Relaxed structures: I4/mcm Hf2Ge(211) on Im-3m Nb(110)

1 cell of Hf2Ge(211) on 6 of Nb(110), with [1-1-1] along [1-13]; the film is strained by +2.3% and +1.6% in the plane and −0.9% along its normal. The learned potential PET-MAD placed the film on the substrate, for up to three pairs of terminations. DFT then relaxed up to 6 Å on each side of the interface, with the rest of the substrate held and the rest of the film rigid, and the same atoms of each slab alone.

The interface (10 Ge, 20 Hf and 30 Nb atoms), relaxed in r2SCAN+rVV10:
60
Lattice="0.951 5.3795 0 -8.5587 0 0 0 0 35.84" pbc="T T F"
Nb -6.659 2.686 6.614
Nb -3.806 2.686 6.614
Nb -0.954 2.686 6.614
Nb -4.757 5.376 6.614
Nb -1.904 5.376 6.614
Nb 0.949 5.376 6.614
Nb -7.61 1.343 8.839
Nb -4.757 1.343 8.839
Nb -1.904 1.343 8.839
Nb -5.708 4.033 8.839
Nb -2.855 4.033 8.839
Nb -0.002 4.033 8.839
Nb -5.706 0 11.186
Nb -2.853 0 11.186
Nb 0 0 11.186
Nb -6.657 2.69 11.186
Nb -3.804 2.69 11.186
Nb -0.951 2.69 11.186
Nb -7.598 1.307 13.497
Nb -4.787 1.314 13.477
Nb -1.912 1.371 13.472
Nb -5.676 4.023 13.525
Nb -2.871 4.044 13.481
Nb -0.014 3.994 13.495
Nb -2.777 0.009 15.732
Nb -3.917 2.668 15.726
Nb -7.63 5.213 15.693
Nb -6.815 2.601 15.829
Nb -1.048 2.571 15.886
Nb -5.621 0.087 16.093
Ge -2.79 3.981 17.751
Hf -8.112 0.882 18.125
Hf -5.514 3.249 18.317
Hf -2.815 1.292 18.398
Hf -0.177 3.803 18.677
Ge -5.453 0.432 18.947
Ge -7.104 2.111 20.322
Hf -2.905 4.084 20.535
Hf -1.202 1.131 20.835
Hf -6.18 4.706 20.977
Hf -4.478 1.731 21.277
Ge -0.256 3.735 21.526
Ge -2.865 0.006 22.816
Hf -7.181 1.982 23.069
Hf -4.533 4.418 23.369
Hf -1.918 2.608 23.535
Hf 0.718 5.041 23.832
Ge -4.542 1.638 24.084
Ge -6.202 3.293 25.34
Hf -1.961 5.289 25.661
Hf -0.274 2.307 25.948
Hf -6.221 0.525 26.065
Hf -3.547 2.955 26.379
Ge 0.672 4.91 26.597
Ge -1.982 1.217 28.105
Hf -6.199 3.175 28.117
Hf -4.593 0.268 28.426
Hf -0.975 3.766 28.507
Hf -7.819 0.814 28.767
Ge -3.643 2.978 29.245

The strained slab of I4/mcm Hf2Ge(211) alone (10 Ge and 20 Hf atoms), relaxed in r2SCAN+rVV10:
30
Lattice="0.951 5.3795 0 -8.5587 0 0 0 0 25.6" pbc="T T F"
Ge -2.726 3.987 6.992
Hf -8.146 0.859 7.479
Hf -5.452 3.244 7.721
Hf -2.797 1.389 7.832
Ge -5.394 0.43 8.141
Hf -0.219 3.83 8.135
Ge -7.089 2.111 9.649
Hf -2.87 4.092 9.862
Hf -1.154 1.119 10.191
Hf -6.159 4.734 10.299
Hf -4.462 1.758 10.593
Ge -0.218 3.732 10.906
Ge -2.837 0.019 12.163
Hf -7.153 1.994 12.416
Hf -4.506 4.43 12.716
Hf -1.89 2.621 12.882
Hf 0.746 5.054 13.179
Ge -4.514 1.651 13.432
Ge -6.175 3.306 14.687
Hf -1.933 5.302 15.008
Hf -0.247 2.32 15.296
Hf -6.193 0.538 15.413
Hf -3.519 2.967 15.726
Ge 0.699 4.923 15.944
Ge -1.954 1.23 17.453
Hf -6.172 3.188 17.464
Hf -4.565 0.281 17.773
Hf -0.947 3.779 17.854
Hf -7.791 0.827 18.114
Ge -3.615 2.991 18.592
